Relaxed structures: P-62m TaN(10-11) on Pbcn W2C(101)

3 cells of TaN(10-11) on 2 of W2C(101), with [11-2-3] along [010]; the film is strained by +4.2% and −2.2% in the plane and −0.3% along its normal. The learned potential PET-MAD placed the film on the substrate, for up to three pairs of terminations. DFT then relaxed up to 6 Å on each side of the interface, with the rest of the substrate held and the rest of the film rigid, and the same atoms of each slab alone.

The strained slab of P-62m TaN(10-11) alone (45 N and 45 Ta atoms), relaxed in r2SCAN+rVV10:
90
Lattice="6.063 0 0 0 14.0163 0 0 0 25.6" pbc="T T F"
N 2.239 3.771 7.11
N 4.26 8.444 7.11
N 0.218 13.116 7.11
Ta 4.118 3.948 7.658
Ta 0.076 8.62 7.658
Ta 2.097 13.292 7.658
N 5.873 2.503 7.942
N 1.831 7.175 7.942
N 3.853 11.847 7.942
Ta 5.264 0.595 7.983
Ta 1.222 5.267 7.983
Ta 3.243 9.939 7.983
Ta 1.932 2.13 8.335
Ta 3.953 6.802 8.336
Ta 5.974 11.474 8.335
N 3.413 0.429 8.906
N 5.434 5.101 8.906
N 1.392 9.773 8.906
N 3.588 3.121 9.448
N 5.609 7.793 9.448
N 1.567 12.466 9.448
Ta 5.711 3.225 9.958
Ta 1.669 7.898 9.958
Ta 3.689 12.57 9.958
N 1.361 1.85 10.385
Ta 2.586 4.664 10.383
N 3.382 6.522 10.386
Ta 4.607 9.336 10.383
N 5.403 11.194 10.385
Ta 0.565 14.008 10.383
Ta 3.491 1.443 10.775
Ta 5.513 6.115 10.775
Ta 1.47 10.787 10.775
N 0.787 4.425 11.335
N 2.808 9.097 11.335
N 4.829 13.769 11.335
N 5.066 2.436 11.861
N 1.024 7.108 11.861
N 3.045 11.78 11.861
Ta 1.125 2.561 12.396
Ta 3.146 7.233 12.396
Ta 5.167 11.905 12.396
N 2.807 1.159 12.807
Ta 4.07 3.965 12.795
N 4.828 5.831 12.807
Ta 0.028 8.637 12.795
N 0.786 10.503 12.807
Ta 2.049 13.309 12.795
Ta 4.983 0.77 13.216
Ta 0.941 5.442 13.216
Ta 2.962 10.114 13.216
N 2.289 3.755 13.758
N 4.31 8.427 13.758
N 0.268 13.099 13.758
N 0.495 1.771 14.292
N 2.516 6.443 14.292
N 4.537 11.115 14.292
Ta 2.598 1.88 14.844
Ta 4.619 6.552 14.844
Ta 0.577 11.224 14.844
N 4.311 0.491 15.235
Ta 5.575 3.287 15.25
N 0.269 5.164 15.235
Ta 1.533 7.959 15.25
N 2.29 9.836 15.235
Ta 3.554 12.631 15.25
Ta 0.39 0.1 15.655
Ta 2.411 4.772 15.655
Ta 4.432 9.444 15.655
N 3.748 3.089 16.167
N 5.769 7.761 16.167
N 1.727 12.433 16.167
N 1.953 1.147 16.767
N 3.974 5.819 16.767
N 5.995 10.491 16.767
Ta 4.175 1.118 17.251
Ta 0.133 5.79 17.251
Ta 2.154 10.462 17.251
Ta 0.816 2.675 17.64
Ta 2.837 7.347 17.64
Ta 4.857 12.02 17.64
N 1.804 4.4 17.739
N 3.825 9.072 17.739
N 5.846 13.745 17.739
Ta 3.98 4.008 17.93
Ta 6.001 8.68 17.93
Ta 1.959 13.352 17.93
N 5.101 2.475 18.531
N 1.059 7.147 18.531
N 3.08 11.819 18.531

The interface (28 C, 45 N, 45 Ta and 56 W atoms), relaxed in r2SCAN+rVV10:
174
Lattice="6.063 0 0 0 14.0163 0 0 0 38.4" pbc="T T F"
C 2.151 1.391 7.153
C 2.151 8.399 7.153
C 0.673 4.933 7.304
C 0.673 11.941 7.304
W 0.808 2.894 7.367
W 0.808 9.902 7.367
W 0.758 6.919 7.705
W 0.758 13.927 7.705
W 3.597 0.171 7.859
W 3.597 7.179 7.859
W 2.331 4.923 8.762
W 2.331 11.931 8.762
W 5.308 4.829 8.892
W 5.308 11.837 8.892
C 3.792 3.446 8.961
C 3.792 10.454 8.961
C 5.316 6.939 9.092
C 5.316 13.947 9.092
W 2.308 2.037 9.307
W 5.318 2.058 9.275
W 2.308 9.045 9.307
W 5.318 9.066 9.275
W 3.797 6.783 10.522
W 3.797 13.791 10.522
W 0.769 6.781 10.57
W 0.769 13.789 10.57
C 0.747 1.851 10.802
C 2.289 5.332 10.812
C 0.747 8.859 10.802
C 2.289 12.34 10.812
W 0.733 3.931 11.075
W 3.775 3.883 11.142
W 0.733 10.939 11.075
W 3.775 10.891 11.142
W 2.287 1.732 12.261
W 5.318 1.69 12.308
W 2.287 8.741 12.261
W 5.318 8.698 12.308
C 3.766 0.271 12.567
C 5.329 3.775 12.567
C 3.766 7.279 12.567
C 5.329 10.784 12.567
W 5.318 5.861 12.826
W 5.318 12.869 12.826
W 2.287 5.818 12.874
W 2.287 12.826 12.874
W 3.789 3.621 13.982
W 0.715 3.594 14.061
W 0.73 10.615 14.084
W 3.806 10.661 14.062
C 2.302 2.154 14.254
C 0.725 5.7 14.272
C 2.296 9.204 14.316
C 0.757 12.699 14.346
W 3.809 0.714 14.646
W 0.736 0.763 14.567
W 0.744 7.788 14.572
W 3.787 7.765 14.621
W 2.213 5.539 15.728
W 5.329 5.508 15.758
W 5.368 12.552 15.839
W 2.29 12.601 15.857
C 3.792 4.095 15.994
C 5.314 7.649 16.042
C 5.394 0.622 16.107
C 3.81 11.151 16.12
W 2.217 2.693 16.238
W 5.359 2.717 16.395
W 2.225 9.733 16.387
W 5.382 9.753 16.432
W 3.686 7.27 17.327
W 0.751 7.481 17.444
W 3.865 0.359 17.502
W 0.76 0.397 17.666
C 0.764 2.46 17.927
C 2.082 6.023 17.922
W 0.635 4.53 17.997
W 3.666 4.676 17.972
C 2.399 12.939 17.981
C 0.782 9.474 18.056
W 3.902 11.514 18.16
W 0.781 11.556 18.275
W 2.769 2.309 18.702
W 2.87 9.055 18.849
N 0.441 13.574 19.618
N 2.511 4.156 19.806
N 4.491 9.028 19.998
Ta 2.452 13.787 20.143
Ta 0.434 9.181 20.293
Ta 4.579 4.313 20.382
Ta 5.37 1.154 20.462
Ta 1.444 5.817 20.556
N 4.119 12.394 20.622
N 2.16 7.769 20.654
N 0.105 2.932 20.833
Ta 3.413 10.555 20.915
Ta 0.153 12.04 21.023
Ta 4.257 7.326 21.073
Ta 2.212 2.633 21.235
N 3.641 0.933 21.61
N 5.728 5.633 21.582
N 1.564 10.296 21.716
N 1.794 12.967 22.098
N 5.86 8.286 22.195
N 3.845 3.596 22.259
Ta 1.899 8.409 22.695
Ta 3.912 13.102 22.665
Ta 5.958 3.728 22.756
Ta 0.803 0.45 23.093
Ta 2.841 5.163 23.118
N 3.628 7.022 23.106
N 5.629 11.719 23.128
N 1.565 2.301 23.213
Ta 4.877 9.831 23.162
Ta 3.741 1.922 23.545
Ta 5.775 6.616 23.506
Ta 1.69 11.329 23.526
N 5.077 0.258 24.054
N 1.051 4.931 24.078
N 3.06 9.595 24.083
N 5.31 2.934 24.63
N 1.274 7.608 24.605
N 3.285 12.29 24.594
Ta 3.394 7.731 25.136
Ta 5.399 12.414 25.137
Ta 1.37 3.059 25.165
Ta 4.311 4.466 25.541
Ta 0.269 9.138 25.541
Ta 2.29 13.81 25.541
N 3.049 1.66 25.553
N 5.07 6.332 25.553
N 1.028 11.004 25.553
Ta 5.224 1.271 25.962
Ta 1.183 5.943 25.962
Ta 3.204 10.615 25.962
N 2.531 4.256 26.504
N 4.552 8.929 26.504
N 0.51 13.601 26.504
N 0.736 2.272 27.038
N 2.757 6.944 27.038
N 4.778 11.617 27.038
Ta 2.839 2.381 27.59
Ta 4.86 7.053 27.59
Ta 0.818 11.725 27.59
N 4.552 0.993 27.981
Ta 5.816 3.788 27.996
N 0.51 5.665 27.981
Ta 1.775 8.46 27.996
N 2.531 10.337 27.981
Ta 3.796 13.132 27.996
Ta 0.632 0.601 28.401
Ta 2.653 5.274 28.401
Ta 4.674 9.946 28.401
N 3.989 3.59 28.913
N 6.01 8.262 28.913
N 1.968 12.935 28.913
N 2.195 1.648 29.513
N 4.216 6.32 29.513
N 0.174 10.992 29.513
Ta 4.416 1.619 29.997
Ta 0.374 6.291 29.997
Ta 2.395 10.963 29.997
Ta 1.057 3.177 30.386
Ta 3.078 7.849 30.386
Ta 5.099 12.521 30.386
N 0.025 0.23 30.485
N 2.046 4.902 30.485
N 4.067 9.574 30.485
Ta 4.221 4.509 30.677
Ta 0.179 9.181 30.677
Ta 2.2 13.853 30.677
N 5.342 2.977 31.277
N 1.3 7.649 31.277
N 3.321 12.321 31.277

The interface (28 C, 45 N, 45 Ta and 56 W atoms), relaxed in r2SCAN+rVV10:
174
Lattice="6.063 0 0 0 14.0163 0 0 0 38.4" pbc="T T F"
W 2.565 5.11 7.124
W 2.565 12.118 7.124
C 2.232 1.536 7.916
W 3.74 2.931 7.928
C 2.232 8.544 7.916
W 3.74 9.939 7.928
W 0.682 2.938 8.027
C 0.724 5.04 7.962
W 0.682 9.946 8.027
C 0.724 12.048 7.962
W 0.874 0.052 8.523
W 3.622 0.082 8.506
W 0.874 7.06 8.523
W 3.622 7.09 8.506
W 2.29 4.843 9.615
W 5.388 4.824 9.551
W 5.388 11.832 9.551
W 2.29 11.851 9.615
C 5.292 6.902 9.826
C 5.292 13.91 9.826
C 3.818 3.395 9.894
C 3.818 10.403 9.894
W 5.374 1.988 10.107
W 5.374 8.996 10.107
W 2.283 1.952 10.196
W 2.283 8.96 10.196
W 0.74 6.759 11.343
W 3.779 6.801 11.309
W 0.74 13.767 11.343
W 3.779 13.809 11.309
C 0.743 1.841 11.644
C 0.743 8.849 11.644
C 2.298 5.354 11.661
C 2.298 12.362 11.661
W 0.746 3.939 11.89
W 3.793 3.882 11.934
W 0.746 10.947 11.89
W 3.793 10.89 11.934
W 2.287 1.732 13.072
W 5.318 1.69 13.119
W 2.287 8.741 13.072
W 5.318 8.698 13.119
C 3.766 0.271 13.379
C 5.329 3.775 13.379
C 3.766 7.279 13.379
C 5.329 10.784 13.379
W 5.318 5.85 13.618
W 2.264 5.834 13.671
W 2.296 12.827 13.698
W 5.327 12.877 13.663
W 3.768 3.625 14.815
W 3.729 10.706 14.812
W 0.724 3.618 14.891
W 0.718 10.629 14.876
C 2.3 2.182 15.138
C 0.717 5.709 15.126
C 2.253 9.245 15.146
C 0.77 12.702 15.18
W 3.836 0.736 15.44
W 0.767 0.77 15.367
W 0.723 7.81 15.396
W 3.715 7.769 15.386
W 2.287 5.495 16.543
W 5.147 5.528 16.48
W 5.374 12.518 16.652
W 2.379 12.631 16.667
C 5.169 7.631 16.849
C 5.404 0.579 16.902
C 3.806 11.152 16.927
C 3.775 4.069 16.988
W 5.349 2.689 17.053
W 5.344 9.76 17.052
W 2.334 2.617 17.18
W 2.341 9.669 17.235
W 3.785 0.493 18.237
W 3.489 7.55 18.151
W 0.471 7.591 18.341
W 0.846 0.432 18.362
C 2.08 6.105 18.467
C 0.818 2.553 18.642
W 0.556 4.589 18.611
C 0.633 9.55 18.629
W 0.93 11.547 18.747
C 2.542 12.972 18.914
N 5.684 6.204 19.735
N 3.428 1.851 19.792
Ta 5.426 2.111 20.205
Ta 3.398 11.051 20.167
Ta 1.616 6.444 20.478
N 1.011 0.633 20.617
Ta 2.344 3.356 20.643
Ta 4.514 7.824 20.684
Ta 5.915 13.027 20.681
N 5.059 9.75 20.791
N 3.247 5.106 20.856
Ta 1.156 9.366 20.928
N 1.182 11.531 20.875
Ta 3.074 0.227 20.996
Ta 5.281 4.776 21.166
N 4.257 12.419 21.599
N 0.574 3.074 21.703
N 2.684 7.696 21.693
N 4.748 1.044 22.1
N 2.815 10.294 22.166
N 0.837 5.69 22.294
Ta 0.806 1.19 22.687
Ta 4.817 10.44 22.702
Ta 2.949 5.801 22.799
Ta 1.752 11.884 22.993
Ta 3.795 2.573 23.119
Ta 5.869 7.263 23.142
N 0.546 9.147 23.076
N 2.469 13.768 23.078
N 4.615 4.421 23.192
Ta 2.693 8.697 23.525
Ta 4.616 13.392 23.485
Ta 0.692 4.03 23.565
N 6.035 11.686 23.998
N 1.999 2.335 24.071
N 4.07 7.021 24.104
N 0.182 0.353 24.584
N 4.255 9.699 24.612
N 2.257 5.02 24.652
Ta 2.305 0.465 25.125
Ta 0.319 9.838 25.119
Ta 4.373 5.149 25.174
Ta 5.274 1.885 25.539
Ta 1.232 6.557 25.539
Ta 3.253 11.229 25.539
N 6.032 3.751 25.551
N 1.99 8.423 25.551
N 4.011 13.095 25.551
Ta 2.145 3.362 25.959
Ta 4.166 8.034 25.959
Ta 0.124 12.706 25.959
N 3.493 1.675 26.501
N 5.514 6.347 26.501
N 1.472 11.019 26.501
N 3.72 4.363 27.036
N 5.741 9.035 27.036
N 1.699 13.707 27.036
Ta 5.823 4.472 27.588
Ta 1.781 9.144 27.588
Ta 3.802 13.816 27.588
Ta 0.716 1.207 27.993
N 1.473 3.083 27.979
Ta 2.737 5.879 27.993
N 3.494 7.755 27.979
Ta 4.758 10.551 27.993
N 5.515 12.428 27.979
Ta 3.615 2.692 28.398
Ta 5.636 7.364 28.398
Ta 1.594 12.036 28.398
N 4.952 1.009 28.911
N 0.91 5.681 28.911
N 2.931 10.353 28.911
N 5.178 3.738 29.511
N 1.136 8.411 29.511
N 3.157 13.083 29.511
Ta 1.337 3.71 29.995
Ta 3.358 8.382 29.995
Ta 5.378 13.054 29.995
Ta 2.019 0.595 30.383
Ta 4.04 5.267 30.383
Ta 6.061 9.939 30.383
N 3.008 2.32 30.483
N 5.029 6.992 30.483
N 0.987 11.664 30.483
Ta 5.184 1.927 30.674
Ta 1.142 6.599 30.674
Ta 3.163 11.272 30.674
N 0.242 0.395 31.275
N 2.263 5.067 31.275
N 4.284 9.739 31.275
